Relaxed structures from a DFT study of Rh(cod) adsorbed on Rh(111)

They can include metastable forms and reference structures, such as a clean host or a free molecule. Learned potentials proposed many of the starting structures, and made any amorphous part.

A slab (C8H12Rh65), relaxed in rev-vdW-DF2 with the first 32 atoms held:
85
Lattice="10.7803 0 0 -5.3901 9.336 0 0 0 25" pbc="T T F"
Rh 0 1.556 6
Rh 2.695 1.556 6
Rh 5.39 1.556 6
Rh 8.085 1.556 6
Rh -1.347 3.89 6
Rh 1.347 3.89 6
Rh 4.043 3.89 6
Rh 6.738 3.89 6
Rh -2.695 6.224 6
Rh 0 6.224 6
Rh 2.695 6.224 6
Rh 5.39 6.224 6
Rh -4.043 8.558 6
Rh -1.348 8.558 6
Rh 1.348 8.558 6
Rh 4.043 8.558 6
Rh 1.347 0.778 8.2
Rh 4.043 0.778 8.2
Rh 6.738 0.778 8.2
Rh 9.433 0.778 8.2
Rh 0 3.112 8.2
Rh 2.695 3.112 8.2
Rh 5.39 3.112 8.2
Rh 8.085 3.112 8.2
Rh -1.347 5.446 8.2
Rh 1.347 5.446 8.2
Rh 4.043 5.446 8.2
Rh 6.738 5.446 8.2
Rh -2.695 7.78 8.2
Rh 0 7.78 8.2
Rh 2.695 7.78 8.2
Rh 5.39 7.78 8.2
Rh 2.689 0.003 10.367
Rh 5.386 0.003 10.367
Rh 8.084 -0.001 10.359
Rh 10.772 0.011 10.374
Rh 1.334 2.335 10.374
Rh 4.038 2.337 10.371
Rh 6.735 2.344 10.37
Rh 9.421 2.34 10.366
Rh 0 4.668 10.36
Rh 2.689 4.668 10.369
Rh 5.387 4.67 10.374
Rh 8.076 4.664 10.371
Rh -1.352 7.004 10.367
Rh 1.344 7.004 10.369
Rh 4.039 7.008 10.37
Rh 6.734 7.005 10.371
Rh 2.692 1.562 12.535
Rh 5.378 1.558 12.538
Rh -1.348 3.946 12.549
Rh 1.351 3.897 12.535
Rh 4.037 3.894 12.539
Rh -2.703 6.233 12.539
Rh -0.006 6.229 12.535
Rh 2.691 6.226 12.537
Rh 5.384 6.227 12.539
Rh -4.051 8.559 12.537
Rh -1.356 8.562 12.535
Rh 1.338 8.56 12.534
Rh 4.036 8.554 12.534
Rh 8.033 1.526 12.55
Rh 0.011 1.554 12.559
Rh 6.74 3.889 12.555
Rh 9.317 2.401 14.594
H 0.977 3.456 15.076
H 3.881 9.063 15.054
H 0.824 0.051 15.365
C 9.58 0.557 15.71
H -0.905 4.778 15.676
C 0.267 2.995 15.78
H 7.525 1.056 16.019
C -0.85 3.779 16.129
C 0.226 0.475 16.192
C 8.552 1.313 16.306
H 1.917 1.803 16.441
C 0.827 1.841 16.591
H -5.084 9.091 17.029
H 8.114 4.131 17.165
C -1.731 3.575 17.339
C 8.714 2.093 17.599
H 0.669 2.037 17.663
H 9.489 1.623 18.222
H 7.778 2.032 18.175
H -1.266 4.031 18.235

A slab (C8H12Rh65), relaxed in rev-vdW-DF2 with the first 32 atoms held:
85
Lattice="10.7803 0 0 -5.3901 9.336 0 0 0 25" pbc="T T F"
Rh 0 1.556 6
Rh 2.695 1.556 6
Rh 5.39 1.556 6
Rh 8.085 1.556 6
Rh -1.347 3.89 6
Rh 1.347 3.89 6
Rh 4.043 3.89 6
Rh 6.738 3.89 6
Rh -2.695 6.224 6
Rh 0 6.224 6
Rh 2.695 6.224 6
Rh 5.39 6.224 6
Rh -4.043 8.558 6
Rh -1.348 8.558 6
Rh 1.348 8.558 6
Rh 4.043 8.558 6
Rh 1.347 0.778 8.2
Rh 4.043 0.778 8.2
Rh 6.738 0.778 8.2
Rh 9.433 0.778 8.2
Rh 0 3.112 8.2
Rh 2.695 3.112 8.2
Rh 5.39 3.112 8.2
Rh 8.085 3.112 8.2
Rh -1.347 5.446 8.2
Rh 1.347 5.446 8.2
Rh 4.043 5.446 8.2
Rh 6.738 5.446 8.2
Rh -2.695 7.78 8.2
Rh 0 7.78 8.2
Rh 2.695 7.78 8.2
Rh 5.39 7.78 8.2
Rh 2.69 0.004 10.364
Rh 5.382 0.021 10.382
Rh 8.074 0.007 10.37
Rh 10.773 0.003 10.365
Rh 1.345 2.34 10.363
Rh 4.044 2.333 10.384
Rh 6.714 2.33 10.383
Rh 9.422 2.338 10.363
Rh -0.006 4.676 10.361
Rh 2.696 4.668 10.374
Rh 5.378 4.665 10.356
Rh 8.071 4.668 10.371
Rh -1.354 7.009 10.367
Rh 1.341 7.012 10.371
Rh 4.034 7.005 10.364
Rh 6.728 7.001 10.373
Rh 8.089 1.549 12.532
Rh -0.007 1.56 12.529
Rh 2.663 1.556 12.519
Rh -1.334 3.904 12.521
Rh 1.333 3.901 12.531
Rh 6.78 3.869 12.514
Rh -2.708 6.232 12.55
Rh -0.013 6.234 12.534
Rh 2.676 6.243 12.538
Rh -4.055 8.561 12.537
Rh -1.362 8.563 12.528
Rh 1.335 8.567 12.538
Rh 4.037 8.56 12.534
Rh 4.025 3.918 12.559
Rh 5.375 6.25 12.557
Rh 5.378 1.573 12.72
Rh 5.671 4.646 14.614
H 8.06 2.11 14.7
H 3.486 3.182 14.659
C 5.089 1.77 14.824
H 4.311 0.976 14.894
C 4.455 3.079 15.205
H 6.622 0.353 15.36
H 8.174 4.354 15.419
C 7.496 2.293 15.648
C 6.282 1.355 15.672
C 7.297 3.784 15.755
H 8.203 1.985 16.444
C 6.409 4.457 16.622
H 5.925 1.232 16.713
C 4.159 3.343 16.696
H 3.425 4.164 16.738
H 6.673 5.484 16.901
H 3.659 2.458 17.135
C 5.405 3.745 17.508
H 5.875 2.866 17.975
H 5.107 4.409 18.333

A slab (C8H12Rh65), relaxed in rev-vdW-DF2 with the first 32 atoms held:
85
Lattice="10.7803 0 0 -5.3901 9.336 0 0 0 25" pbc="T T F"
Rh 0 1.556 6
Rh 2.695 1.556 6
Rh 5.39 1.556 6
Rh 8.085 1.556 6
Rh -1.347 3.89 6
Rh 1.347 3.89 6
Rh 4.043 3.89 6
Rh 6.738 3.89 6
Rh -2.695 6.224 6
Rh 0 6.224 6
Rh 2.695 6.224 6
Rh 5.39 6.224 6
Rh -4.043 8.558 6
Rh -1.348 8.558 6
Rh 1.348 8.558 6
Rh 4.043 8.558 6
Rh 1.347 0.778 8.2
Rh 4.043 0.778 8.2
Rh 6.738 0.778 8.2
Rh 9.433 0.778 8.2
Rh 0 3.112 8.2
Rh 2.695 3.112 8.2
Rh 5.39 3.112 8.2
Rh 8.085 3.112 8.2
Rh -1.347 5.446 8.2
Rh 1.347 5.446 8.2
Rh 4.043 5.446 8.2
Rh 6.738 5.446 8.2
Rh -2.695 7.78 8.2
Rh 0 7.78 8.2
Rh 2.695 7.78 8.2
Rh 5.39 7.78 8.2
Rh 1.353 7.012 10.349
Rh 8.078 0.003 10.37
Rh 10.774 0.004 10.37
Rh 1.342 2.337 10.37
Rh 4.036 2.335 10.369
Rh 6.732 2.339 10.37
Rh 9.427 2.341 10.378
Rh -2.696 4.674 10.369
Rh -0.007 4.673 10.368
Rh 2.687 4.67 10.367
Rh 5.387 4.67 10.367
Rh -1.353 6.999 10.374
Rh 4.037 7.007 10.369
Rh 6.721 7.012 10.35
Rh -2.697 9.334 10.375
Rh -0.009 9.334 10.376
Rh -0.009 1.557 12.535
Rh 2.689 1.555 12.538
Rh 5.383 1.554 12.538
Rh 8.079 1.558 12.536
Rh 1.35 3.887 12.537
Rh 4.035 3.892 12.533
Rh 6.719 3.891 12.537
Rh 2.682 6.228 12.532
Rh 5.383 6.228 12.531
Rh -4.052 8.556 12.535
Rh 1.336 8.553 12.536
Rh 4.032 8.561 12.539
Rh -1.354 3.895 12.566
Rh -2.72 6.229 12.55
Rh 0.007 6.221 12.551
Rh -1.357 8.553 12.562
Rh -1.368 5.573 14.643
H 0.756 3.96 15.086
H 7.068 4.297 15.109
H 8.5 2.421 15.388
H 0.988 6.246 15.699
C 0.012 4.348 15.797
C 7.947 4.428 15.758
H -3.403 6.461 16.093
C 8.582 3.142 16.221
C 0.15 5.704 16.156
H -0.209 2.321 16.448
C -2.673 5.689 16.365
C -0.71 3.288 16.609
H 8.003 2.709 17.06
H -0.425 7.45 17.215
C -0.447 6.36 17.379
H -0.608 3.515 17.682
C -1.9 5.922 17.652
H -2.407 6.702 18.239
H -1.921 5.011 18.269
H 0.189 6.172 18.266

A slab (C8H12Rh65), relaxed in rev-vdW-DF2 with the first 32 atoms held:
85
Lattice="10.7803 0 0 -5.3901 9.336 0 0 0 25" pbc="T T F"
Rh 0 1.556 6
Rh 2.695 1.556 6
Rh 5.39 1.556 6
Rh 8.085 1.556 6
Rh -1.347 3.89 6
Rh 1.347 3.89 6
Rh 4.043 3.89 6
Rh 6.738 3.89 6
Rh -2.695 6.224 6
Rh 0 6.224 6
Rh 2.695 6.224 6
Rh 5.39 6.224 6
Rh -4.043 8.558 6
Rh -1.348 8.558 6
Rh 1.348 8.558 6
Rh 4.043 8.558 6
Rh 1.347 0.778 8.2
Rh 4.043 0.778 8.2
Rh 6.738 0.778 8.2
Rh 9.433 0.778 8.2
Rh 0 3.112 8.2
Rh 2.695 3.112 8.2
Rh 5.39 3.112 8.2
Rh 8.085 3.112 8.2
Rh -1.347 5.446 8.2
Rh 1.347 5.446 8.2
Rh 4.043 5.446 8.2
Rh 6.738 5.446 8.2
Rh -2.695 7.78 8.2
Rh 0 7.78 8.2
Rh 2.695 7.78 8.2
Rh 5.39 7.78 8.2
Rh 1.353 7.012 10.349
Rh 8.079 0.003 10.369
Rh 10.774 0.004 10.37
Rh 1.342 2.339 10.371
Rh 4.036 2.335 10.369
Rh 6.731 2.337 10.369
Rh 9.427 2.341 10.378
Rh -2.697 4.673 10.368
Rh -0.009 4.674 10.368
Rh 2.688 4.671 10.367
Rh 5.387 4.67 10.367
Rh -1.353 6.999 10.374
Rh 4.037 7.007 10.369
Rh 6.721 7.012 10.35
Rh -2.697 9.334 10.375
Rh -0.009 9.334 10.375
Rh -0.01 1.559 12.537
Rh 2.689 1.555 12.538
Rh 5.383 1.554 12.538
Rh 8.079 1.557 12.534
Rh 1.349 3.89 12.537
Rh 4.035 3.892 12.533
Rh 6.717 3.888 12.537
Rh -2.718 6.224 12.549
Rh 2.684 6.23 12.532
Rh 5.385 6.227 12.531
Rh -4.051 8.555 12.535
Rh 1.338 8.554 12.536
Rh 4.034 8.561 12.539
Rh -1.354 3.895 12.567
Rh 0.01 6.225 12.553
Rh -1.358 8.553 12.562
Rh -1.37 5.572 14.641
H 7.321 3.915 15.074
H 1.003 4.349 15.124
H -0.392 2.442 15.395
H 7.031 6.194 15.683
C 8.053 4.319 15.789
C 0.117 4.461 15.767
C -2.9 5.673 16.145
H 0.635 6.507 16.102
C -0.494 3.162 16.227
H 8.313 2.298 16.44
C -0.079 5.719 16.371
C 8.793 3.275 16.606
H 0.089 2.742 17.07
H -2.37 7.433 17.204
C -2.326 6.344 17.37
H 8.678 3.499 17.678
C -0.865 5.936 17.652
H -0.378 6.727 18.242
H -0.829 5.026 18.269
H -2.963 6.143 18.253

A slab (C8H12Rh65), relaxed in rev-vdW-DF2 with the first 32 atoms held:
85
Lattice="10.7803 0 0 -5.3901 9.336 0 0 0 25" pbc="T T F"
Rh 0 1.556 6
Rh 2.695 1.556 6
Rh 5.39 1.556 6
Rh 8.085 1.556 6
Rh -1.347 3.89 6
Rh 1.347 3.89 6
Rh 4.043 3.89 6
Rh 6.738 3.89 6
Rh -2.695 6.224 6
Rh 0 6.224 6
Rh 2.695 6.224 6
Rh 5.39 6.224 6
Rh -4.043 8.558 6
Rh -1.348 8.558 6
Rh 1.348 8.558 6
Rh 4.043 8.558 6
Rh 1.347 0.778 8.2
Rh 4.043 0.778 8.2
Rh 6.738 0.778 8.2
Rh 9.433 0.778 8.2
Rh 0 3.112 8.2
Rh 2.695 3.112 8.2
Rh 5.39 3.112 8.2
Rh 8.085 3.112 8.2
Rh -1.347 5.446 8.2
Rh 1.347 5.446 8.2
Rh 4.043 5.446 8.2
Rh 6.738 5.446 8.2
Rh -2.695 7.78 8.2
Rh 0 7.78 8.2
Rh 2.695 7.78 8.2
Rh 5.39 7.78 8.2
Rh 2.679 0 10.347
Rh 1.337 2.337 10.364
Rh 4.037 2.336 10.363
Rh 6.73 2.341 10.368
Rh 9.419 2.34 10.367
Rh -2.701 4.691 10.388
Rh -0.012 4.668 10.355
Rh 2.689 4.672 10.364
Rh 5.389 4.673 10.363
Rh -4.027 6.996 10.391
Rh -1.363 6.999 10.366
Rh 1.329 6.999 10.381
Rh 4.044 7 10.38
Rh -0.006 9.327 10.367
Rh 2.684 9.334 10.366
Rh 5.385 9.332 10.367
Rh 8.069 1.549 12.529
Rh -0.017 1.564 12.531
Rh 2.68 1.576 12.527
Rh 5.379 1.561 12.54
Rh -1.35 3.879 12.532
Rh 1.342 3.89 12.528
Rh 4.03 3.894 12.528
Rh 6.726 3.882 12.521
Rh -0.003 6.205 12.524
Rh 2.681 6.225 12.538
Rh 5.375 6.232 12.546
Rh -4.071 8.597 12.525
Rh -1.367 8.628 12.505
Rh 4.018 8.567 12.538
Rh 1.321 8.547 12.57
Rh -2.71 6.239 12.795
H 6.205 6.242 14.626
Rh -0.983 7.343 14.637
H -1.449 3.907 14.69
C -3.462 6.172 14.8
H -3.407 8.306 14.819
H 7.057 4.062 15.136
C -2.926 7.442 15.331
H 0.386 5.182 15.407
C -1.672 4.479 15.63
C 7.63 4.904 15.575
C -0.593 5.522 15.771
H -1.546 3.719 16.427
H 7.227 5.026 16.6
C -0.603 6.607 16.661
C -2.839 7.738 16.831
H 0.365 7.047 16.929
H -2.597 8.808 16.936
H -3.842 7.604 17.284
C -1.775 6.909 17.573
H -2.206 5.968 17.95
H -1.427 7.466 18.456
